Relaxed structures: WSe2 on InSe

In the stack, the two sheets are strained by up to about 3% to share a cell.

The stack (In18Se44W13), relaxed in r2SCAN+rVV10:
75
Lattice="11.9747 0 0 -5.9873 10.3704 0 0 0 26.1975" pbc="T T F"
Se 0 2.304 6.994
Se 3.992 2.305 6.993
Se 7.983 2.305 6.994
Se -1.996 5.762 6.993
Se 1.996 5.761 6.993
Se 5.987 5.761 6.993
Se -3.992 9.218 6.994
Se 0 9.218 6.993
Se 3.992 9.218 6.994
In 0 0 8.28
In 3.993 0 8.278
In 7.982 0 8.278
In -1.996 3.459 8.278
In 1.997 3.458 8.278
In 5.987 3.457 8.277
In -3.991 6.912 8.278
In 0 6.913 8.278
In 3.99 6.912 8.278
In 0 0 11.061
In 3.992 -0.001 11.06
In -1.994 3.458 11.059
In 1.995 3.458 11.06
In 5.986 3.457 11.059
In -3.991 6.915 11.06
In 0.001 6.914 11.059
In 3.99 6.913 11.059
In 1.996 10.368 11.059
Se 0.002 2.306 12.348
Se 3.99 2.3 12.344
Se 7.986 2.305 12.338
Se -1.996 5.766 12.346
Se 5.982 5.763 12.343
Se -3.993 9.218 12.35
Se 0.002 9.215 12.348
Se 3.994 9.218 12.348
Se 1.994 5.761 12.35
Se 2.152 0.704 15.864
Se 10.899 1.497 15.869
Se 7.676 2.298 15.881
Se 4.458 3.099 15.874
Se 1.232 3.893 15.865
Se -1.993 4.685 15.872
Se 6.763 5.486 15.876
Se 3.537 6.287 15.865
Se 0.31 7.083 15.863
Se -2.912 7.879 15.866
Se 5.837 8.678 15.865
Se 2.608 9.478 15.868
Se -0.613 10.278 15.87
W 0.311 0.169 17.528
W 9.06 0.966 17.533
W 5.836 1.766 17.535
W 2.612 2.564 17.53
W -0.61 3.359 17.53
W 8.141 4.158 17.536
W 4.917 4.959 17.532
W 1.692 5.754 17.527
W -1.531 6.551 17.529
W 7.219 7.35 17.53
W 3.994 8.148 17.528
W 0.769 8.945 17.529
W -2.454 9.743 17.529
Se 2.152 0.702 19.19
Se 10.904 1.499 19.191
Se 7.679 2.296 19.195
Se 4.454 3.096 19.192
Se 1.231 3.893 19.19
Se -1.991 4.691 19.192
Se 6.758 5.49 19.193
Se 3.534 6.287 19.19
Se 0.31 7.083 19.19
Se -2.913 7.881 19.19
Se 5.837 8.679 19.19
Se 2.612 9.476 19.191
Se -0.612 10.274 19.192
